Relaxed point defects in BiAlO3 (R3c)

Each is one defect in a periodic cell, named by the atoms that it adds and removes. Nearby atoms may have rearranged, and its site needn't be the most stable one. Unless it was free, the lattice is the bulk crystal's, which may come from another functional.

One interstitial Mn atom (Al16Bi16MnO48, charge +3, atomic moments summing to 3.8 μB), loosely relaxed in r2SCAN:
81
Lattice="-5.3726 -9.3057 0 -10.7453 0 0 -5.3726 -3.1019 -8.9046" pbc="T T T"
Bi -16.122 -12.327 -8.877
Al -18.834 -10.865 -8.132
Al -13.415 -10.838 -8.119
Al -16.136 -6.189 -8.134
Al -10.748 -6.209 -8.025
O -18.579 -9.232 -7.195
O -15.869 -4.569 -7.152
O -6.777 -2.514 -7.195
O -17.492 -11.764 -7.142
O -14.91 -11.479 -7.137
O -9.555 -11.413 -7.128
O -13.178 -9.239 -7.148
O -14.915 -7.152 -7.058
O -9.445 -7.145 -7.112
O -12.285 -6.774 -7.126
O -10.561 -4.612 -7.057
O -6.853 -6.745 -7.044
Bi -16.216 -9.572 -6.816
Bi -10.691 -9.351 -6.686
Bi -13.392 -4.758 -6.706
Bi -8.161 -4.731 -6.684
Al -5.396 -3.025 -6.002
Al -13.344 -7.814 -5.911
Al -8.098 -7.752 -5.881
Al -10.776 -3.149 -5.826
Bi -15.943 -6.799 -5.074
O -16.345 -10.813 -4.919
O -10.996 -10.779 -4.948
O -9.315 -8.773 -4.925
O -14.747 -8.659 -4.932
O -17.356 -8.44 -4.943
O -11.914 -8.341 -4.885
O -13.635 -6.161 -4.938
O -8.319 -6.131 -4.887
O -12.126 -4.037 -4.904
O -6.706 -3.948 -4.932
O -9.283 -3.694 -4.867
O -14.81 -3.744 -4.793
Bi -10.769 -6.279 -4.416
Bi -8.054 -1.65 -4.425
Bi -13.408 -1.587 -4.419
Mn -5.415 -4.572 -3.764
Al -10.744 -9.283 -3.686
Al -16.126 -9.354 -3.619
Al -13.371 -4.658 -3.611
Al -8.172 -4.657 -3.63
O -12.174 -9.998 -2.65
O -6.903 -9.9 -2.706
O -15.889 -7.707 -2.716
O -10.471 -7.712 -2.696
O -12.165 -5.679 -2.669
O -6.712 -5.448 -2.731
O -7.91 -3.033 -2.67
O -9.462 -0.958 -2.685
O -4.094 -0.959 -2.679
O -9.583 -5.251 -2.623
O -4.123 -5.231 -2.631
O -13.202 -3.044 -2.649
Bi -13.524 -7.769 -2.234
Bi -8.059 -7.78 -2.229
Bi -10.733 -3.156 -2.193
Bi -5.453 -2.65 -2.025
Al -5.368 -6.167 -1.466
Al -10.758 -6.211 -1.406
Al -8.165 -1.521 -1.39
Al -2.654 -1.533 -1.404
O -13.72 -9.221 -0.461
O -8.238 -9.194 -0.511
O -6.68 -7.065 -0.512
O -14.597 -6.745 -0.496
O -11.993 -7.229 -0.443
O -9.273 -6.799 -0.424
O -11.056 -4.595 -0.443
O -5.624 -4.541 -0.41
O -9.37 -2.555 -0.448
O -3.987 -2.412 -0.386
O -11.944 -2.112 -0.425
O -6.658 -2.063 -0.342
Bi -7.944 -4.753 -0.051
Bi -2.721 -4.685 -0.029
Bi -0.055 -0.047 -0.027

One interstitial Mn atom (Al16Bi16MnO48, charge +1, atomic moments summing to 1.9 μB), loosely relaxed in r2SCAN:
81
Lattice="-5.3726 -9.3057 0 -10.7453 0 0 -5.3726 -3.1019 -8.9046" pbc="T T T"
Bi -16.143 -12.365 -8.874
Al -18.836 -10.865 -8.124
Al -13.42 -10.839 -8.126
Al -16.143 -6.21 -8.133
Al -10.758 -6.2 -8.021
O -18.617 -9.261 -7.181
O -13.145 -9.255 -7.166
O -14.845 -7.235 -7.198
O -6.794 -2.54 -7.18
O -9.574 -11.453 -7.144
O -14.94 -11.441 -7.147
O -9.471 -7.163 -7.094
O -12.263 -6.774 -7.082
O -6.883 -6.807 -7.114
O -15.9 -4.621 -7.111
O -10.514 -4.603 -7.071
O -12.16 -2.536 -7.145
Bi -16.172 -9.45 -6.731
Bi -10.715 -9.318 -6.69
Bi -13.421 -4.713 -6.701
Bi -8.116 -4.708 -6.676
Al -5.39 -3.046 -5.958
Al -13.379 -7.816 -5.915
Al -8.095 -7.771 -5.886
Al -10.77 -3.144 -5.838
O -14.726 -8.775 -4.976
O -16.355 -10.847 -4.909
O -10.978 -10.774 -4.945
O -9.357 -8.739 -4.928
O -17.422 -8.52 -4.905
O -11.934 -8.348 -4.888
Bi -15.991 -6.666 -4.941
O -13.703 -6.199 -4.932
O -8.271 -6.141 -4.895
O -12.08 -4.114 -4.915
O -6.723 -3.933 -4.905
O -9.273 -3.702 -4.881
O -14.727 -3.723 -4.823
Bi -8.058 -10.836 -4.417
Bi -10.745 -6.257 -4.43
Bi -8.043 -1.619 -4.419
Al -10.747 -9.275 -3.67
Mn -5.383 -4.558 -3.735
Al -16.126 -9.358 -3.642
Al -13.385 -4.647 -3.621
Al -8.13 -4.648 -3.616
O -15.886 -7.685 -2.788
O -9.426 -10.234 -2.699
O -12.2 -9.953 -2.655
O -6.858 -9.903 -2.652
O -10.476 -7.703 -2.687
O -12.159 -5.69 -2.7
O -6.766 -5.474 -2.65
O -9.59 -5.245 -2.666
O -13.168 -3.034 -2.664
O -9.473 -0.96 -2.685
O -4.069 -5.222 -2.577
O -7.902 -3.018 -2.641
Bi -8.023 -7.762 -2.242
Bi -13.503 -7.727 -2.24
Bi -10.751 -3.111 -2.209
Bi -5.481 -2.73 -2.032
Al -5.378 -6.134 -1.462
Al -10.751 -6.204 -1.422
Al -8.153 -1.507 -1.387
Al -2.664 -1.524 -1.398
O -13.715 -9.214 -0.47
O -8.269 -9.192 -0.493
O -11.991 -7.226 -0.45
O -6.62 -7.164 -0.514
O -14.618 -6.781 -0.495
O -11.049 -4.589 -0.486
O -9.235 -6.757 -0.447
O -5.592 -4.55 -0.381
O -9.382 -2.531 -0.45
O -3.942 -2.447 -0.364
O -11.946 -2.121 -0.427
O -6.697 -2.062 -0.274
Bi -8.027 -4.677 -0.029
Bi -2.759 -4.647 -0.017
Bi -0.05 -0.019 -0.016

One interstitial Mn atom (Al16Bi16MnO48, charge -1, atomic moments summing to 1.8 μB), loosely relaxed in r2SCAN:
81
Lattice="-5.3726 -9.3057 0 -10.7453 0 0 -5.3726 -3.1019 -8.9046" pbc="T T T"
Bi -16.145 -12.37 -8.896
Al -18.819 -10.857 -8.12
Al -13.411 -10.845 -8.121
Al -16.127 -6.212 -8.146
Al -10.738 -6.19 -8.042
O -14.938 -11.451 -7.159
O -14.813 -7.237 -7.23
O -6.886 -6.842 -7.163
O -12.153 -2.531 -7.151
O -6.783 -2.543 -7.173
O -9.56 -11.48 -7.144
O -18.641 -9.275 -7.138
O -13.174 -9.275 -7.125
O -9.462 -7.161 -7.093
O -12.239 -6.813 -7.113
O -15.942 -4.646 -7.072
O -10.57 -4.608 -7.062
Bi -16.126 -9.416 -6.714
Bi -10.682 -9.311 -6.691
Bi -13.34 -4.723 -6.709
Bi -8.037 -4.695 -6.678
Al -13.377 -7.814 -5.906
Al -8.078 -7.774 -5.884
Al -5.371 -3.051 -5.949
Al -10.753 -3.136 -5.846
O -10.945 -10.758 -4.957
Bi -16.009 -6.561 -5.005
O -13.637 -6.175 -4.962
O -16.336 -10.829 -4.92
O -14.702 -8.766 -4.935
O -9.358 -8.696 -4.907
O -17.404 -8.491 -4.886
O -11.918 -8.343 -4.89
O -8.23 -6.136 -4.898
O -12.083 -4.041 -4.886
O -6.741 -3.849 -4.861
O -9.277 -3.716 -4.884
O -14.712 -3.713 -4.822
Bi -10.719 -6.272 -4.433
Bi -13.399 -1.567 -4.427
Bi -8.002 -1.639 -4.432
Al -10.737 -9.272 -3.659
Mn -5.373 -4.591 -3.724
Al -16.11 -9.332 -3.638
Al -13.386 -4.652 -3.614
Al -8.108 -4.648 -3.611
O -12.2 -9.968 -2.682
O -6.854 -9.934 -2.672
O -15.927 -7.745 -2.65
O -10.481 -7.715 -2.664
O -12.128 -5.685 -2.714
O -9.573 -5.264 -2.678
O -9.473 -0.963 -2.678
O -4.051 -0.946 -2.704
O -6.788 -5.494 -2.594
O -13.196 -3.052 -2.635
O -7.965 -3.036 -2.611
O -14.753 -5.331 -2.546
Bi -13.571 -7.672 -2.268
Bi -7.964 -7.755 -2.245
Bi -10.692 -3.109 -2.228
Bi -5.438 -2.784 -2.095
Al -10.744 -6.209 -1.422
Al -5.371 -6.147 -1.444
Al -8.125 -1.501 -1.399
Al -2.654 -1.528 -1.399
O -13.688 -9.203 -0.484
O -8.251 -9.19 -0.501
O -6.64 -7.114 -0.455
O -11.011 -4.573 -0.508
O -11.99 -7.185 -0.424
O -14.629 -6.799 -0.443
O -9.23 -6.756 -0.442
O -5.54 -4.546 -0.392
O -9.387 -2.471 -0.432
O -11.934 -2.113 -0.429
O -3.925 -2.437 -0.348
O -6.673 -2.072 -0.302
Bi -7.984 -4.709 -0.043
Bi -2.758 -4.647 -0.032
Bi -10.742 -0.041 -0.029

One interstitial Mn atom (Al16Bi16MnO48, charge +5, atomic moments summing to 2 μB), relaxed in r2SCAN:
81
Lattice="-5.3726 -9.3057 0 -10.7453 0 0 -5.3726 -3.1019 -8.9046" pbc="T T T"
Bi -16.121 -12.327 -8.899
Al -18.823 -10.862 -8.122
Al -13.419 -10.838 -8.123
Al -16.135 -6.167 -8.118
Al -10.735 -6.212 -8.038
O -14.926 -11.468 -7.157
O -18.546 -9.212 -7.185
O -15.827 -4.548 -7.153
O -6.804 -2.551 -7.198
O -17.5 -11.774 -7.137
O -9.569 -11.383 -7.135
O -13.176 -9.24 -7.135
O -9.409 -7.133 -7.137
O -12.269 -6.774 -7.125
O -10.546 -4.612 -7.078
O -14.916 -7.13 -7.026
O -6.789 -6.69 -6.931
Bi -16.208 -9.566 -6.84
Bi -10.688 -9.351 -6.693
Bi -13.364 -4.758 -6.736
Bi -8.164 -4.713 -6.698
Al -5.396 -3.025 -6.008
Al -13.33 -7.809 -5.902
Al -8.089 -7.742 -5.873
Al -10.773 -3.135 -5.843
Bi -15.923 -6.777 -5.094
O -11.026 -10.775 -4.973
O -16.355 -10.786 -4.934
O -9.297 -8.792 -4.925
O -14.739 -8.631 -4.91
O -17.337 -8.373 -4.898
O -11.902 -8.322 -4.868
O -13.64 -6.149 -4.939
O -8.365 -6.121 -4.868
O -12.101 -4.058 -4.912
O -6.683 -3.982 -4.923
O -9.262 -3.664 -4.884
O -4.072 -3.734 -4.767
Bi -13.398 -1.586 -4.453
Bi -10.767 -6.285 -4.415
Bi -8.076 -1.635 -4.448
Mn -5.397 -4.587 -3.767
Al -10.74 -9.293 -3.696
Al -16.138 -9.338 -3.618
Al -13.351 -4.67 -3.628
Al -8.174 -4.639 -3.641
O -6.69 -5.442 -2.755
O -12.169 -10.013 -2.653
O -6.931 -9.896 -2.718
O -15.867 -7.703 -2.683
O -10.437 -7.721 -2.691
O -12.167 -5.703 -2.662
O -13.151 -3.066 -2.656
O -7.881 -3.027 -2.675
O -9.49 -0.987 -2.686
O -4.129 -1.045 -2.708
O -9.602 -5.206 -2.621
O -4.118 -5.215 -2.637
Bi -13.507 -7.769 -2.238
Bi -8.056 -7.779 -2.241
Bi -10.747 -3.145 -2.167
Bi -5.512 -2.673 -2.052
Al -5.365 -6.185 -1.46
Al -10.755 -6.207 -1.398
Al -8.179 -1.522 -1.392
Al -2.669 -1.537 -1.417
O -13.726 -9.219 -0.465
O -8.281 -9.197 -0.533
O -6.668 -7.075 -0.493
O -14.57 -6.717 -0.494
O -4.017 -2.447 -0.451
O -11.974 -7.231 -0.428
O -9.259 -6.771 -0.429
O -11.071 -4.587 -0.421
O -5.629 -4.542 -0.441
O -9.373 -2.569 -0.448
O -11.96 -2.102 -0.405
O -6.66 -2.082 -0.368
Bi -13.486 -4.713 -0.056
Bi -7.939 -4.758 -0.046
Bi -0.06 -0.038 -0.028

One interstitial Mn atom (Al16Bi16MnO48, atomic moments summing to 1 μB), loosely relaxed in r2SCAN:
81
Lattice="-5.3726 -9.3057 0 -10.7453 0 0 -5.3726 -3.1019 -8.9046" pbc="T T T"
Bi -16.155 -12.357 -8.878
Al -18.833 -10.863 -8.121
Al -13.422 -10.841 -8.131
Al -16.143 -6.217 -8.136
Al -10.756 -6.194 -8.043
O -18.623 -9.263 -7.167
O -13.137 -9.251 -7.173
O -14.827 -7.23 -7.214
O -6.792 -2.531 -7.18
O -9.571 -11.464 -7.138
O -14.943 -11.426 -7.145
O -9.469 -7.158 -7.096
O -12.258 -6.766 -7.09
O -6.889 -6.806 -7.12
O -15.921 -4.626 -7.103
O -10.518 -4.592 -7.097
O -12.167 -2.539 -7.147
Bi -16.154 -9.421 -6.711
Bi -10.717 -9.308 -6.691
Bi -13.428 -4.717 -6.683
Bi -8.096 -4.694 -6.658
Al -13.389 -7.814 -5.918
Al -8.088 -7.773 -5.888
Al -10.771 -3.141 -5.852
Al -5.393 -3.044 -5.95
O -14.702 -8.814 -4.972
O -16.366 -10.851 -4.908
O -10.971 -10.762 -4.95
O -9.361 -8.724 -4.928
O -17.431 -8.532 -4.89
O -11.93 -8.338 -4.899
Bi -16.016 -6.595 -4.924
O -13.68 -6.199 -4.934
O -8.245 -6.142 -4.893
O -12.084 -4.11 -4.925
O -6.752 -3.879 -4.898
O -9.297 -3.722 -4.883
O -14.724 -3.719 -4.829
Bi -8.058 -10.831 -4.421
Bi -10.745 -6.247 -4.435
Bi -8.03 -1.629 -4.434
Al -10.754 -9.271 -3.673
Mn -5.387 -4.569 -3.721
Al -16.121 -9.357 -3.64
Al -13.399 -4.65 -3.612
Al -8.114 -4.649 -3.609
O -15.891 -7.711 -2.755
O -9.435 -10.239 -2.702
O -12.211 -9.959 -2.678
O -10.478 -7.704 -2.688
O -12.136 -5.679 -2.714
O -9.581 -5.255 -2.669
O -13.17 -3.037 -2.668
O -9.483 -0.973 -2.68
O -6.858 -9.911 -2.649
O -6.793 -5.493 -2.594
O -7.941 -3.027 -2.629
O -14.763 -5.286 -2.52
Bi -13.548 -7.676 -2.248
Bi -8.005 -7.748 -2.244
Bi -10.738 -3.107 -2.213
Bi -5.462 -2.776 -2.109
Al -5.379 -6.132 -1.45
Al -10.749 -6.204 -1.423
Al -8.143 -1.503 -1.398
Al -2.664 -1.529 -1.403
O -13.706 -9.215 -0.471
O -8.281 -9.202 -0.489
O -11.997 -7.215 -0.453
O -6.621 -7.177 -0.503
O -14.635 -6.8 -0.456
O -9.229 -6.756 -0.454
O -11.04 -4.586 -0.491
O -5.589 -4.564 -0.362
O -9.382 -2.516 -0.444
O -3.941 -2.472 -0.387
O -11.946 -2.121 -0.428
O -6.677 -2.07 -0.305
Bi -8.028 -4.672 -0.032
Bi -2.77 -4.645 -0.033
Bi -0.039 -0.021 -0.016

One interstitial Mn atom (Al16Bi16MnO48, charge +2, atomic moments summing to 2.9 μB), loosely relaxed in r2SCAN:
81
Lattice="-5.3726 -9.3057 0 -10.7453 0 0 -5.3726 -3.1019 -8.9046" pbc="T T T"
Bi -16.139 -12.34 -8.869
Al -18.841 -10.864 -8.13
Al -13.413 -10.836 -8.123
Al -16.14 -6.206 -8.14
Al -10.754 -6.204 -8.019
O -18.603 -9.25 -7.196
O -13.154 -9.248 -7.16
O -14.868 -7.204 -7.157
O -6.778 -2.519 -7.186
O -14.918 -11.463 -7.138
O -9.562 -11.436 -7.128
O -9.467 -7.167 -7.102
O -12.275 -6.772 -7.099
O -6.884 -6.782 -7.104
O -15.884 -4.599 -7.138
O -12.139 -2.501 -7.15
O -10.532 -4.611 -7.048
Bi -16.196 -9.527 -6.77
Bi -10.705 -9.341 -6.688
Bi -13.4 -4.75 -6.712
Bi -8.142 -4.723 -6.687
Al -5.393 -3.038 -5.98
Al -13.363 -7.823 -5.917
Al -8.097 -7.768 -5.889
Al -10.773 -3.155 -5.826
O -14.736 -8.742 -4.971
Bi -15.963 -6.756 -5.013
O -16.352 -10.842 -4.911
O -10.985 -10.779 -4.933
O -9.339 -8.756 -4.929
O -17.401 -8.508 -4.933
O -11.924 -8.342 -4.888
O -13.687 -6.191 -4.939
O -8.289 -6.138 -4.899
O -12.11 -4.084 -4.911
O -6.705 -3.947 -4.922
O -9.273 -3.697 -4.868
O -14.788 -3.747 -4.796
Bi -8.046 -10.84 -4.414
Bi -10.752 -6.265 -4.428
Bi -8.043 -1.631 -4.423
Al -10.747 -9.273 -3.678
Mn -5.401 -4.564 -3.744
Al -16.123 -9.363 -3.636
Al -13.385 -4.648 -3.617
Al -8.144 -4.647 -3.631
O -15.888 -7.686 -2.789
O -9.43 -10.22 -2.687
O -6.873 -9.904 -2.678
O -10.474 -7.699 -2.695
O -12.163 -5.682 -2.693
O -6.711 -5.452 -2.718
O -13.193 -3.036 -2.654
O -7.883 -3.02 -2.651
O -9.468 -0.963 -2.685
O -12.197 -9.948 -2.648
O -9.575 -5.247 -2.646
O -4.108 -5.22 -2.603
Bi -8.044 -7.782 -2.229
Bi -13.5 -7.746 -2.236
Bi -10.751 -3.136 -2.21
Bi -5.463 -2.663 -2.013
Al -5.371 -6.141 -1.461
Al -10.755 -6.208 -1.419
Al -8.162 -1.51 -1.384
Al -2.657 -1.529 -1.395
O -13.73 -9.214 -0.464
O -8.236 -9.189 -0.499
O -11.996 -7.236 -0.459
O -6.647 -7.11 -0.523
O -14.617 -6.765 -0.496
O -11.054 -4.594 -0.476
O -9.376 -2.549 -0.458
O -9.257 -6.777 -0.433
O -5.613 -4.519 -0.41
O -11.935 -2.115 -0.433
O -3.943 -2.417 -0.341
O -6.692 -2.039 -0.274
Bi -8.018 -4.707 -0.03
Bi -2.742 -4.659 -0.023
Bi -0.052 -0.035 -0.022

One interstitial Mn atom (Al16Bi16MnO48, charge +4, atomic moments summing to 2.9 μB), loosely relaxed in r2SCAN:
81
Lattice="-5.3726 -9.3057 0 -10.7453 0 0 -5.3726 -3.1019 -8.9046" pbc="T T T"
Bi -16.114 -12.327 -8.88
Al -18.826 -10.866 -8.121
Al -13.422 -10.838 -8.12
Al -16.142 -6.178 -8.11
Al -10.746 -6.212 -8.031
O -18.555 -9.224 -7.188
O -15.863 -4.548 -7.156
O -6.786 -2.517 -7.205
O -17.5 -11.78 -7.139
O -14.918 -11.477 -7.135
O -9.557 -11.398 -7.127
O -13.193 -9.233 -7.148
O -9.443 -7.147 -7.122
O -12.293 -6.771 -7.134
O -10.559 -4.616 -7.07
O -14.947 -7.131 -6.993
O -6.85 -6.711 -7.009
Bi -16.196 -9.547 -6.823
Bi -10.681 -9.35 -6.688
Bi -13.38 -4.749 -6.723
Bi -8.16 -4.732 -6.687
Al -5.402 -3.016 -6.012
Al -13.334 -7.814 -5.91
Al -8.088 -7.736 -5.878
Al -10.777 -3.141 -5.834
O -11.015 -10.775 -4.965
Bi -15.896 -6.792 -5.012
O -16.359 -10.794 -4.924
O -9.298 -8.782 -4.924
O -14.735 -8.653 -4.916
O -17.325 -8.382 -4.934
O -11.906 -8.336 -4.884
O -13.643 -6.161 -4.925
O -8.341 -6.123 -4.88
O -12.13 -4.041 -4.914
O -6.698 -3.952 -4.927
O -9.285 -3.68 -4.86
O -4.081 -3.737 -4.781
Bi -10.758 -6.288 -4.412
Bi -13.395 -1.609 -4.44
Bi -8.067 -1.649 -4.429
Mn -5.411 -4.564 -3.77
Al -10.744 -9.297 -3.7
Al -16.13 -9.359 -3.612
Al -13.354 -4.659 -3.61
Al -8.183 -4.655 -3.634
O -6.691 -5.437 -2.758
O -12.164 -10.028 -2.653
O -6.926 -9.891 -2.72
O -15.874 -7.69 -2.73
O -10.467 -7.732 -2.693
O -12.165 -5.685 -2.656
O -13.18 -3.053 -2.656
O -7.892 -3.039 -2.662
O -9.473 -0.97 -2.678
O -4.129 -1.026 -2.697
O -9.576 -5.256 -2.607
O -4.132 -5.217 -2.647
Bi -13.487 -7.775 -2.218
Bi -8.073 -7.779 -2.233
Bi -10.739 -3.16 -2.177
Bi -5.491 -2.667 -2.039
Al -5.361 -6.176 -1.467
Al -10.755 -6.21 -1.396
Al -8.18 -1.526 -1.384
Al -2.663 -1.546 -1.42
O -13.719 -9.227 -0.456
O -8.26 -9.203 -0.526
O -6.689 -7.049 -0.519
O -14.587 -6.734 -0.502
O -11.994 -7.232 -0.441
O -9.279 -6.808 -0.417
O -11.053 -4.6 -0.414
O -5.641 -4.535 -0.44
O -9.37 -2.562 -0.428
O -4.016 -2.438 -0.434
O -11.954 -2.109 -0.42
O -6.654 -2.08 -0.366
Bi -7.936 -4.766 -0.063
Bi -13.45 -4.693 -0.028
Bi -0.059 -0.053 -0.028
